Relaxed structures: Pca21 Bi2MoO6(100) on Fd-3m Si(100)

1 cell of Bi2MoO6(100) on 6 of Si(100), with [001] along [001]; the film is strained by +0.7% and −0.8% in the plane and +0.3% along its normal. The learned potential PET-MAD placed the film on the substrate, for up to three pairs of terminations. DFT then relaxed up to 6 Å on each side of the interface, with the rest of the substrate held and the rest of the film rigid, and the same atoms of each slab alone.

The strained slab of Pca21 Bi2MoO6(100) alone (28 Bi, 14 Mo and 84 O atoms), relaxed in r2SCAN+rVV10:
126
Lattice="3.8403 3.8403 0 -11.5209 11.5209 0 0 0 33.6" pbc="T T F"
O 1.095 6.155 7.199
O 1.916 2.583 7.327
O -5.993 6.068 7.322
O -9.012 9.278 7.314
O -1.529 5.492 7.453
O -6.315 9.766 7.604
Mo -0.159 6.039 8.339
Bi -4.183 5.998 8.371
Mo -7.835 9.847 8.424
Bi 0.198 2.433 8.483
Bi -7.893 13.746 8.472
Bi -3.761 10.039 8.627
O -8.466 11.539 8.837
O -0.731 7.734 8.932
O 0.129 4.533 9.429
O 0.079 0.412 9.714
O -3.755 8.11 9.721
O -7.908 8.505 9.698
O -2.241 2.927 9.821
O 1.938 2.321 9.955
O -5.734 6.222 9.973
O -6.335 10.632 10.242
O -2.311 5.657 10.523
O -6.499 13.344 10.663
Mo -1.848 4.014 11.138
Bi -2.025 8.045 11.111
Bi -9.72 11.833 11.085
Mo -5.649 11.829 11.303
Bi 1.98 4.089 11.378
Bi -5.737 7.971 11.43
O -0.294 3.217 11.689
O -4.074 10.888 11.732
O -3.091 3.551 12.297
O -8.399 9.586 12.403
O 0.141 0.383 12.548
O -3.693 8.081 12.561
O 2.063 2.303 12.682
O -5.577 6.162 12.68
O -6.49 11.51 12.847
O -1.109 5.339 12.977
O 1.585 5.151 13.6
O -6.011 9.051 13.654
Bi 0.086 2.158 13.881
Bi -3.718 9.879 13.892
Mo 0.065 6.107 14.049
Mo -7.615 9.943 13.95
Bi -3.855 6.159 14.094
Bi -7.729 13.797 14.114
O -0.825 7.714 14.32
O -8.552 11.47 14.403
O -8.344 8.752 15.034
O -2.205 3.413 15.132
O 0.12 0.411 15.313
O -3.681 8.144 15.323
O 2.035 2.332 15.421
O -5.607 6.219 15.414
O -0.286 5.332 15.609
O -6.428 10.676 15.707
O -6.638 13.394 16.341
O -2.75 5.793 16.426
Bi -1.933 8.078 16.648
Bi -9.651 11.875 16.628
Mo -1.857 4.189 16.693
Bi -5.636 7.958 16.84
Mo -5.697 11.866 16.789
Bi 2 4.08 16.856
O -0.332 3.238 17.14
O -4.093 10.976 17.086
O -3.029 3.417 17.764
O -8.406 9.588 17.891
O 0.129 0.387 18.062
O -3.663 8.11 18.069
O 2.055 2.311 18.166
O -5.578 6.193 18.158
O -6.49 11.51 18.336
O -1.109 5.339 18.467
O 1.585 5.151 19.09
O -6.011 9.051 19.143
Bi 0.086 2.158 19.37
Mo -7.615 9.943 19.439
Bi -3.718 9.879 19.381
Mo 0.065 6.107 19.538
Bi -3.855 6.159 19.583
Bi -7.729 13.797 19.603
O -0.825 7.714 19.809
O -8.552 11.47 19.892
O -8.344 8.752 20.523
O -2.205 3.413 20.621
O 0.12 0.411 20.802
O -3.681 8.144 20.813
O 2.034 2.355 20.929
O -5.607 6.216 20.927
O -0.274 5.344 21.096
O -6.393 10.685 21.171
O -6.677 13.41 21.744
O -2.82 5.789 21.753
Bi -1.931 7.947 22.129
Bi -9.651 11.814 22.107
Mo -1.867 4.221 22.171
Bi -5.528 7.905 22.327
Mo -5.744 11.895 22.287
Bi 2.082 4.057 22.369
O -0.297 3.344 22.723
O -4.121 11.071 22.709
O -3 3.407 23.197
O -8.602 9.723 23.4
O 0.162 0.409 23.633
O -3.637 8.125 23.585
O 2.121 2.262 23.687
O -5.513 6.149 23.705
O -6.673 11.562 23.741
O -1.368 5.67 23.784
O 1.346 4.968 24.745
Bi 0.158 2.234 24.805
O -6.144 8.969 24.833
Bi -3.694 9.938 24.794
Mo -7.762 9.739 24.981
Mo -0.158 5.89 25.084
Bi -8.014 13.382 25.39
Bi -4.213 5.886 25.459
O -0.048 7.617 25.648
O -8.035 11.267 25.915
O -4.816 12.421 25.884
O 1.665 1.832 26.265
O -2.216 9.444 26.282
O -0.861 5.04 26.384

The interface (28 Bi, 12 H, 14 Mo, 84 O and 102 Si atoms), relaxed in r2SCAN+rVV10:
240
Lattice="3.8403 3.8403 0 -11.5209 11.5209 0 0 0 57.6" pbc="T T F"
H -1.918 5.5 7.064
H 1.923 5.5 7.064
H -5.758 9.34 7.064
H -1.918 9.34 7.064
H -9.598 13.18 7.064
H -5.758 13.18 7.064
H -1.926 3.691 8.214
H 1.915 3.691 8.214
H -5.766 7.531 8.214
H -1.926 7.531 8.214
H -9.606 11.371 8.214
H -5.766 11.371 8.214
Si -1.92 2.223 8.438
Si 1.92 2.223 8.438
Si -5.761 6.063 8.438
Si -1.92 6.063 8.438
Si -9.601 9.904 8.438
Si -5.761 9.904 8.438
Si -0.001 1.895 9.729
Si -3.842 5.736 9.729
Si -0.001 5.736 9.729
Si -7.682 9.576 9.729
Si -3.842 9.576 9.729
Si -7.682 13.416 9.729
Si 0 3.818 11.085
Si -3.84 7.658 11.085
Si 0 7.658 11.085
Si -7.68 11.498 11.085
Si -3.84 11.498 11.085
Si -7.68 15.339 11.085
Si -1.92 3.842 12.441
Si 1.92 3.842 12.441
Si -5.761 7.683 12.441
Si -1.92 7.683 12.441
Si -9.601 11.523 12.441
Si -5.761 11.523 12.441
Si -1.92 1.92 13.796
Si 1.92 1.92 13.796
Si -5.76 5.76 13.796
Si -1.92 5.76 13.796
Si -9.601 9.601 13.796
Si -5.76 9.601 13.796
Si 0 1.92 15.154
Si -3.84 5.76 15.154
Si 0 5.76 15.154
Si -7.681 9.601 15.154
Si -3.84 9.601 15.154
Si -7.681 13.441 15.154
Si 0 0 16.511
Si -3.84 3.84 16.511
Si 0 3.84 16.511
Si -7.681 7.681 16.511
Si -3.84 7.681 16.511
Si -7.681 11.521 16.511
Si -1.92 3.84 17.869
Si 1.92 3.84 17.869
Si -5.76 7.681 17.869
Si -1.92 7.681 17.869
Si -9.601 11.521 17.869
Si -5.76 11.521 17.869
Si -1.92 1.92 19.227
Si 1.92 1.92 19.227
Si -5.76 5.76 19.227
Si -1.92 5.76 19.227
Si -9.601 9.601 19.227
Si -5.76 9.601 19.227
Si 0 1.92 20.585
Si -3.84 5.76 20.585
Si 0 5.76 20.585
Si -7.681 9.601 20.585
Si -3.84 9.601 20.585
Si -7.681 13.441 20.585
Si 0 0 21.942
Si -3.84 3.84 21.942
Si 0 3.84 21.942
Si -7.681 7.681 21.942
Si -3.84 7.681 21.942
Si -7.681 11.521 21.942
Si -1.92 3.84 23.3
Si 1.92 3.84 23.3
Si -5.76 7.681 23.3
Si -1.92 7.681 23.3
Si -9.601 11.521 23.3
Si -5.76 11.521 23.3
Si -1.92 1.92 24.658
Si 1.92 1.92 24.658
Si -5.76 5.76 24.658
Si -1.92 5.76 24.658
Si -9.601 9.601 24.658
Si -5.76 9.601 24.658
Si 0.001 1.903 26.025
Si -3.842 5.738 26.016
Si -0.005 5.779 25.977
Si -7.689 9.635 26.025
Si -3.829 9.614 26.037
Si -7.677 13.392 26.019
Si -0.004 3.884 27.313
Si -7.689 7.729 27.379
Si -3.822 7.654 27.36
Si 0.005 7.653 27.382
Si -7.691 15.302 27.357
Si -7.706 11.511 27.462
Si -1.893 3.782 28.694
Si 1.886 3.817 28.693
Si -1.91 7.58 28.735
Si -5.745 7.715 28.714
Si -9.674 11.497 28.807
Si -5.739 11.545 28.791
Si -1.308 1.871 29.947
Si 1.191 1.947 29.949
Si -2.1 9.577 29.935
Si -1.924 5.634 30.115
Si -5.302 9.61 30.088
Si -6.011 13.421 30.183
O -3.683 9.525 30.534
O -0.577 5.525 31.05
O -8.581 9.594 31.249
O 1.653 2.194 31.523
O -1.818 1.947 31.554
O -5.955 9.654 31.611
Bi -4.031 6.045 31.872
O -0.73 7.795 32.427
Mo 0.389 6.343 32.566
Mo -7.478 10.153 32.714
Bi -7.781 13.822 32.676
O -8.487 11.707 32.834
Bi 0.098 2.609 33.122
Bi -3.846 10.24 33.325
O -2.394 3.474 33.829
O -0.074 5.157 33.785
O -8.011 8.86 33.808
O 0.122 0.621 33.88
O -3.725 8.257 34.04
O 2.041 2.483 34.127
O -5.693 6.335 34.057
O -6.382 10.92 34.11
O -6.556 13.592 34.699
O -2.523 5.941 34.992
Bi -1.865 8.191 35.209
Bi -9.637 11.897 35.222
Mo -1.813 4.358 35.405
Mo -5.619 12.075 35.446
Bi -5.499 8.026 35.53
O -4.131 10.779 35.479
O -0.231 3.237 35.556
Bi 2.014 4.205 35.619
O -2.963 3.472 36.46
O -8.421 9.566 36.524
O 0.23 0.424 36.67
O -3.52 8.133 36.698
O 2.12 2.388 36.82
O -5.474 6.223 36.773
O -6.406 11.535 36.959
O -1.026 5.364 37.089
O 1.669 5.176 37.712
O -5.928 9.076 37.766
Bi 0.17 2.183 37.993
Bi -3.634 9.904 38.004
Mo -7.531 9.968 38.062
Mo 0.149 6.132 38.161
Bi -3.771 6.184 38.206
Bi -7.646 13.822 38.226
O -0.741 7.739 38.432
O -8.469 11.496 38.515
O -8.261 8.777 39.146
O -2.122 3.438 39.244
O 0.203 0.436 39.425
O -3.598 8.169 39.435
O 2.118 2.357 39.533
O -5.524 6.244 39.526
O -0.202 5.357 39.721
O -6.345 10.701 39.819
O -2.667 5.818 40.538
O -6.555 13.419 40.453
Bi -9.568 11.9 40.74
Mo -1.774 4.214 40.805
Bi -1.849 8.103 40.76
Mo -5.614 11.891 40.901
Bi 2.083 4.105 40.968
Bi -5.553 7.983 40.952
O -4.009 11.001 41.198
O -0.248 3.263 41.251
O -2.945 3.442 41.876
O -8.322 9.613 42.003
O 0.212 0.413 42.174
O -3.579 8.135 42.181
O 2.139 2.336 42.278
O -5.495 6.218 42.27
O -6.406 11.535 42.448
O -1.026 5.364 42.579
O 1.669 5.176 43.201
O -5.928 9.076 43.255
Bi 0.17 2.183 43.482
Bi -3.634 9.904 43.493
Mo -7.531 9.968 43.551
Mo 0.149 6.132 43.65
Bi -3.771 6.184 43.695
Bi -7.646 13.822 43.715
O -0.741 7.739 43.921
O -8.469 11.496 44.004
O -8.261 8.777 44.635
O -2.122 3.438 44.733
O 0.203 0.436 44.914
O -3.598 8.169 44.925
O -5.513 6.251 45.038
O 2.097 2.354 45.059
O -0.169 5.332 45.205
O -6.292 10.71 45.216
O -2.692 5.853 45.865
O -6.609 13.386 45.945
Bi -9.573 11.832 46.177
Mo -1.808 4.252 46.286
Bi -1.878 8.014 46.287
Mo -5.574 11.871 46.344
Bi -5.466 7.939 46.422
Bi 1.936 3.97 46.559
O -3.934 11.041 46.66
O -0.307 3.348 46.929
O -3.039 3.537 47.273
O -8.44 9.689 47.513
O 0.205 0.333 47.63
O -3.601 8.201 47.728
O -5.46 6.212 47.822
O -6.328 11.364 47.835
O -1.247 5.702 47.948
O 2.14 2.246 47.967
O 1.646 5.325 48.772
Bi -3.773 10.039 48.877
Bi -7.43 13.709 48.958
Mo -7.664 9.892 49.14
Bi 0.011 1.744 49.23
Mo -0.002 6.038 49.168
O -6.041 9.05 49.186
Bi -4.326 6.033 49.636
O -0.086 7.747 49.752
O -8.045 11.505 49.81
O -8.645 8.831 50.083
O 3.764 3.778 50.283
O -2.345 9.486 50.377
O -0.496 5.102 50.499

The strained slab of Pca21 Bi2MoO6(100) alone (28 Bi, 14 Mo and 84 O atoms), relaxed in r2SCAN+rVV10:
126
Lattice="3.8403 3.8403 0 -11.5209 11.5209 0 0 0 33.6" pbc="T T F"
O 1.115 6.259 7.189
O 2.052 2.566 7.374
O -8.909 9.184 7.36
O -2.122 9.768 7.385
O -1.469 5.498 7.518
O -6.21 9.641 7.709
Bi -4.143 5.924 8.419
Mo -0.072 6.015 8.376
Bi 0.316 2.381 8.49
Mo -7.757 9.768 8.487
Bi -7.785 13.683 8.55
Bi -3.716 9.957 8.701
O -8.397 11.46 8.873
O -0.636 7.687 9.06
O 0.322 4.452 9.347
O 0.144 0.329 9.789
O -3.699 8.038 9.784
O -7.881 8.467 9.788
O -2.14 2.853 9.864
O 2.009 2.239 10.002
O -5.672 6.159 10.041
O -6.281 10.572 10.309
O -2.161 5.583 10.545
O -6.465 13.28 10.746
Mo -1.796 3.941 11.198
Bi -1.967 7.988 11.182
Bi -9.657 11.769 11.152
Bi 2.061 4.022 11.411
Mo -5.6 11.77 11.372
Bi -5.686 7.908 11.497
O -0.227 3.187 11.73
O -4.023 10.827 11.801
O -3.07 3.501 12.335
O -8.355 9.527 12.471
O 0.2 0.331 12.612
O -3.652 8.02 12.63
O 2.118 2.245 12.736
O -5.531 6.095 12.743
O -6.445 11.452 12.913
O -1.064 5.281 13.044
O 1.63 5.093 13.666
O -5.966 8.993 13.72
Bi 0.131 2.099 13.947
Bi -3.673 9.82 13.958
Mo -7.57 9.884 14.016
Mo 0.11 6.049 14.115
Bi -3.81 6.1 14.16
Bi -7.684 13.739 14.18
O -0.779 7.655 14.386
O -8.507 11.412 14.469
O -8.299 8.694 15.1
O -2.16 3.355 15.198
O 0.165 0.352 15.379
O -3.636 8.085 15.389
O 2.08 2.273 15.487
O -5.562 6.16 15.48
O -0.241 5.274 15.675
O -6.383 10.618 15.773
O -6.593 13.335 16.407
O -2.705 5.734 16.492
Bi -1.888 8.019 16.714
Bi -9.606 11.817 16.694
Mo -1.812 4.131 16.759
Bi 2.045 4.021 16.922
Bi -5.591 7.9 16.906
Mo -5.652 11.808 16.855
O -0.287 3.179 17.206
O -4.048 10.917 17.152
O -2.984 3.359 17.83
O -8.361 9.529 17.957
O 0.174 0.329 18.128
O -3.618 8.052 18.135
O 2.1 2.252 18.232
O -5.533 6.134 18.224
O -6.445 11.452 18.402
O -1.064 5.281 18.533
O 1.63 5.093 19.155
O -5.966 8.993 19.209
Bi 0.131 2.099 19.436
Bi -3.673 9.82 19.447
Mo -7.57 9.884 19.505
Mo 0.11 6.049 19.605
Bi -3.81 6.1 19.649
Bi -7.684 13.739 19.669
O -0.779 7.655 19.875
O -8.507 11.412 19.958
O -8.299 8.694 20.589
O -2.16 3.355 20.687
O 0.165 0.352 20.869
O -3.636 8.085 20.879
O 2.058 2.27 21.013
O -5.551 6.168 20.992
O -0.208 5.248 21.159
O -6.33 10.627 21.17
O -2.73 5.77 21.819
O -6.647 13.303 21.899
Bi -9.612 11.749 22.131
Mo -1.846 4.168 22.24
Bi -1.916 7.931 22.241
Mo -5.612 11.788 22.298
Bi -5.504 7.855 22.376
Bi 1.897 3.887 22.513
O -3.973 10.957 22.614
O -0.345 3.265 22.883
O -3.077 3.453 23.227
O -8.478 9.606 23.467
O 0.167 0.25 23.584
O -3.64 8.117 23.682
O -5.499 6.128 23.776
O -6.366 11.28 23.79
O 2.101 2.162 23.921
O -1.286 5.618 23.902
O 1.607 5.242 24.726
Bi -3.812 9.955 24.831
Bi -7.469 13.626 24.912
Mo -0.041 5.954 25.122
O -6.079 8.966 25.14
Mo -7.703 9.808 25.094
Bi -0.027 1.661 25.184
Bi -4.365 5.95 25.59
O -0.125 7.664 25.706
O -8.083 11.421 25.765
O -8.684 8.747 26.037
O -7.795 15.216 26.238
O -2.383 9.402 26.331
O -0.534 5.018 26.453

The interface (28 Bi, 12 H, 14 Mo, 84 O and 102 Si atoms), relaxed in r2SCAN+rVV10:
240
Lattice="3.8403 3.8403 0 -11.5209 11.5209 0 0 0 60.48" pbc="T T F"
H -1.918 5.5 7.731
H 1.923 5.5 7.731
H -5.758 9.34 7.731
H -1.918 9.34 7.731
H -9.598 13.18 7.731
H -5.758 13.18 7.731
H -1.926 3.691 8.881
H 1.915 3.691 8.881
H -5.766 7.531 8.881
H -1.926 7.531 8.881
H -9.606 11.371 8.881
H -5.766 11.371 8.881
Si -1.92 2.223 9.105
Si 1.92 2.223 9.105
Si -5.761 6.063 9.105
Si -1.92 6.063 9.105
Si -9.601 9.904 9.105
Si -5.761 9.904 9.105
Si -0.001 1.895 10.396
Si -3.842 5.736 10.396
Si -0.001 5.736 10.396
Si -7.682 9.576 10.396
Si -3.842 9.576 10.396
Si -7.682 13.416 10.396
Si 0 3.818 11.752
Si -3.84 7.658 11.752
Si 0 7.658 11.752
Si -7.68 11.498 11.752
Si -3.84 11.498 11.752
Si -7.68 15.339 11.752
Si -1.92 3.842 13.108
Si 1.92 3.842 13.108
Si -5.761 7.683 13.108
Si -1.92 7.683 13.108
Si -9.601 11.523 13.108
Si -5.761 11.523 13.108
Si -1.92 1.92 14.463
Si 1.92 1.92 14.463
Si -5.76 5.76 14.463
Si -1.92 5.76 14.463
Si -9.601 9.601 14.463
Si -5.76 9.601 14.463
Si 0 1.92 15.82
Si -3.84 5.76 15.82
Si 0 5.76 15.82
Si -7.681 9.601 15.82
Si -3.84 9.601 15.82
Si -7.681 13.441 15.82
Si 0 0 17.178
Si -3.84 3.84 17.178
Si 0 3.84 17.178
Si -7.681 7.681 17.178
Si -3.84 7.681 17.178
Si -7.681 11.521 17.178
Si -1.92 3.84 18.536
Si 1.92 3.84 18.536
Si -5.76 7.681 18.536
Si -1.92 7.681 18.536
Si -9.601 11.521 18.536
Si -5.76 11.521 18.536
Si -1.92 1.92 19.894
Si 1.92 1.92 19.894
Si -5.76 5.76 19.894
Si -1.92 5.76 19.894
Si -9.601 9.601 19.894
Si -5.76 9.601 19.894
Si 0 1.92 21.251
Si -3.84 5.76 21.251
Si 0 5.76 21.251
Si -7.681 9.601 21.251
Si -3.84 9.601 21.251
Si -7.681 13.441 21.251
Si 0 0 22.609
Si -3.84 3.84 22.609
Si 0 3.84 22.609
Si -7.681 7.681 22.609
Si -3.84 7.681 22.609
Si -7.681 11.521 22.609
Si -1.92 3.84 23.967
Si 1.92 3.84 23.967
Si -5.76 7.681 23.967
Si -1.92 7.681 23.967
Si -9.601 11.521 23.967
Si -5.76 11.521 23.967
Si -1.92 1.92 25.325
Si 1.92 1.92 25.325
Si -5.76 5.76 25.325
Si -1.92 5.76 25.325
Si -9.601 9.601 25.325
Si -5.76 9.601 25.325
Si -3.832 9.614 26.632
Si -7.697 13.421 26.636
Si -0.012 1.93 26.75
Si -3.835 5.744 26.745
Si 0 5.76 26.655
Si -7.675 9.618 26.694
Si -7.63 7.658 27.992
Si -3.807 7.748 28.021
Si -7.74 11.56 28.038
Si -7.742 15.278 28.03
Si -0.029 3.923 28.103
Si 0.004 7.601 28.107
Si -5.738 11.58 29.26
Si -5.703 7.634 29.378
Si -9.677 11.387 29.419
Si -1.925 3.775 29.521
Si 1.921 3.91 29.473
Si -1.94 7.669 29.456
Si 0.959 1.896 30.216
Si -2.75 5.74 30.501
Si -6.079 9.65 30.521
Si -5.146 5.748 30.717
Si -9.345 9.48 30.849
Si -1.282 1.899 30.863
O -7.657 9.73 31.143
O -5.392 9.967 32.007
O -8.181 12.085 32.739
Bi -6.637 6.861 32.788
Mo -6.791 11.043 32.973
Bi -10.794 11.337 33.001
O -5.674 11.896 34.028
O -5.005 7.076 34.116
O -3.086 9.053 34.056
O -7.356 9.842 34.132
O 0.794 1.582 34.152
O 2.807 3.432 34.168
O -2.155 3.9 34.442
O -1.6 6.62 34.495
O -9.799 10.538 34.799
Bi -1.271 8.948 35.303
Mo -1.332 5.108 35.377
Bi -4.87 8.81 35.444
Bi -8.996 13.18 35.42
Bi -1.137 1.425 35.458
O 0.308 4.38 35.646
Mo -8.794 9.15 35.615
O -7.529 7.877 35.728
O -0.232 6.821 36.663
O -2.983 8.98 36.719
O -6.243 12.281 36.653
O 0.779 1.552 36.799
O -4.926 7.068 36.81
O 2.688 3.456 36.855
O -2.259 5.053 36.934
O -8.111 10.244 37.041
O -1.566 2.554 37.771
O -5.442 10.081 37.824
Bi -6.928 6.969 38.042
Bi 0.693 3.295 38.106
Mo -3.198 3.355 38.12
Mo -6.929 11.079 38.238
Bi -3.249 7.069 38.335
Bi -10.948 11.068 38.322
O -7.919 12.649 38.514
O -4.126 4.885 38.596
O -0.077 6.007 39.227
O -5.459 12.189 39.325
O 0.746 1.558 39.517
O -3.134 9.186 39.507
O 2.659 3.474 39.607
O -5.059 7.267 39.615
O -7.38 10.267 39.803
O -2.002 4.091 39.9
O -2.212 6.808 40.535
O -9.845 10.728 40.619
Bi -5.225 5.29 40.821
Bi -9.027 13.013 40.841
Mo -8.952 9.124 40.886
Bi -1.21 1.372 41.034
Mo -1.271 5.281 40.982
Bi -5.095 9.015 41.049
O 0.334 4.39 41.279
O -7.426 8.173 41.333
O -6.283 12.193 41.958
O -0.139 6.842 42.085
O 0.764 1.525 42.262
O -3.125 9.163 42.256
O 2.689 3.447 42.351
O -5.039 7.246 42.36
O -2.063 4.924 42.53
O -8.204 10.275 42.66
O -1.585 2.466 43.337
O -5.509 10.086 43.283
Bi 0.709 3.293 43.574
Mo -3.188 3.357 43.633
Bi -7.008 7.093 43.564
Mo -7.029 11.043 43.732
Bi -3.302 7.212 43.797
Bi -10.949 11.094 43.777
O -7.919 12.649 44.003
O -4.126 4.885 44.086
O -0.077 6.007 44.716
O -5.459 12.189 44.815
O 0.746 1.558 45.006
O -3.134 9.186 44.996
O 2.659 3.474 45.097
O -5.059 7.267 45.104
O -7.38 10.267 45.292
O -2.002 4.091 45.39
O -2.212 6.808 46.024
O -9.845 10.728 46.108
Bi -5.225 5.29 46.31
Bi -9.027 13.013 46.331
Mo -8.952 9.124 46.376
Bi -1.25 1.374 46.523
Mo -1.291 5.294 46.497
Bi -4.981 8.956 46.531
O -7.457 8.186 46.838
O 0.345 4.448 46.867
O -6.319 12.311 47.534
O -0.245 6.97 47.554
O 0.757 1.548 47.777
O 2.689 3.471 47.84
O -3.052 9.091 47.773
O -4.935 7.186 47.924
O -2.141 4.98 47.983
O -8.172 10.353 48.155
O -5.435 10.124 48.515
O -1.614 2.576 48.996
Bi -3.195 10.85 49.126
Bi 0.743 3.335 49.156
Mo 0.546 7.122 49.154
Mo -6.883 10.974 49.157
Bi -10.954 11.213 49.262
Bi -3.453 7.148 49.492
O -3.805 4.809 49.946
O -7.782 12.466 49.891
O -0.255 5.905 50.086
O -5.222 11.945 50.267
O 0.86 1.498 50.468
O 2.699 3.399 50.547
O -3.669 9.225 50.474
O -6.957 9.851 50.615
O -5.301 7.22 50.756
Bi -8.906 13.072 51.623
O -9.486 10.689 51.663
Bi -5.325 9.016 51.82
Mo -5.177 12.802 51.859
O -6.495 12.07 52.708
O -7.572 8.494 52.765

The strained slab of Pca21 Bi2MoO6(100) alone (28 Bi, 14 Mo and 84 O atoms), relaxed in r2SCAN+rVV10:
126
Lattice="3.8403 3.8403 0 -11.5209 11.5209 0 0 0 34.56" pbc="T T F"
O -5.681 10.364 6.819
O -8.457 10.119 6.899
Mo -7.119 10.835 7.734
Bi -3.443 10.858 7.759
O -7.583 12.566 7.94
Bi -10.86 11.072 7.955
O -3.428 9.094 8.852
O 0.74 1.41 9.033
O -5.086 11.735 8.957
O 2.74 3.354 9.106
O -5.63 7.254 9.099
O -7.149 9.96 9.314
O -2.236 3.901 9.475
O -1.896 6.649 9.59
O -9.718 10.501 9.69
Bi -1.557 9.046 10.113
Bi -9.083 13.077 10.323
Bi -1.204 1.353 10.403
Mo -1.428 5.126 10.389
Mo -8.836 8.993 10.422
O 0.251 4.44 10.546
Bi -5.138 8.863 10.482
O -7.395 8.144 11.065
O -6.301 12.217 11.408
O -0.286 6.833 11.615
O 0.71 1.513 11.734
O -3.042 9.019 11.66
O 2.62 3.42 11.8
O -4.976 7.047 11.78
O -2.233 4.993 12.002
O -8.288 10.339 12.051
O -1.627 2.48 12.727
O -5.588 10.052 12.76
Bi 0.623 3.244 13.055
Mo -3.253 3.315 13.079
Bi -6.922 6.949 13.07
Mo -7.081 10.994 13.21
Bi -3.292 7.029 13.264
Bi -11.025 11.043 13.264
O -7.971 12.607 13.481
O -4.178 4.842 13.564
O -0.13 5.965 14.194
O -5.511 12.146 14.293
O 0.693 1.515 14.484
O -3.187 9.144 14.474
O 2.607 3.431 14.574
O -5.112 7.224 14.582
O -7.432 10.225 14.77
O -2.054 4.048 14.867
O -2.264 6.765 15.502
O -9.897 10.685 15.586
Bi -1.436 9.087 15.788
Bi -9.079 12.97 15.809
Mo -1.323 5.238 15.949
Mo -9.004 9.082 15.854
Bi -1.262 1.33 16.001
Bi -5.147 8.972 16.016
O 0.282 4.348 16.247
O -7.478 8.13 16.3
O -6.335 12.15 16.925
O -0.191 6.8 17.052
O 0.711 1.482 17.23
O -3.178 9.12 17.223
O 2.636 3.405 17.319
O -5.092 7.203 17.327
O -2.116 4.882 17.497
O -8.256 10.232 17.627
O -1.637 2.423 18.304
O -5.561 10.044 18.25
Bi 0.657 3.251 18.542
Bi -3.22 10.891 18.531
Mo -3.241 3.315 18.6
Mo -7.081 11 18.699
Bi -11.001 11.051 18.744
Bi -3.355 7.169 18.764
O -7.971 12.607 18.97
O -4.178 4.842 19.053
O -0.13 5.965 19.684
O -5.511 12.146 19.782
O 0.693 1.515 19.973
O -3.187 9.144 19.963
O 2.607 3.431 20.064
O -5.112 7.224 20.071
O -7.432 10.225 20.259
O -2.054 4.048 20.357
O -2.264 6.765 20.991
O -9.897 10.685 21.076
Mo -9.004 9.082 21.343
Bi -1.436 9.087 21.277
Bi -9.079 12.97 21.298
Bi -1.302 1.331 21.49
Mo -1.343 5.251 21.464
Bi -5.034 8.913 21.498
O 0.293 4.405 21.834
O -7.509 8.144 21.805
O -0.297 6.928 22.521
O -6.372 12.269 22.501
O 0.705 1.505 22.744
O -3.104 9.049 22.74
O 2.637 3.428 22.807
O -4.988 7.144 22.891
O -2.193 4.937 22.95
O -8.224 10.311 23.122
O -5.487 10.082 23.482
O -1.666 2.533 23.963
Bi 0.691 3.292 24.123
Mo 0.494 7.079 24.121
Bi -3.247 10.807 24.093
Mo -6.936 10.931 24.124
Bi -11.006 11.17 24.229
Bi -3.505 7.106 24.459
O -3.857 4.766 24.913
O -7.834 12.423 24.858
O -0.308 5.862 25.054
O -5.274 11.902 25.234
O 0.808 1.455 25.435
O -3.721 9.182 25.441
O 2.647 3.356 25.514
O -7.009 9.809 25.583
O -5.353 7.178 25.723
O -9.539 10.646 26.631
Bi -8.958 13.029 26.591
Bi -5.378 8.973 26.788
Mo -5.229 12.76 26.826
O -7.624 8.451 27.732
O -6.547 12.027 27.675
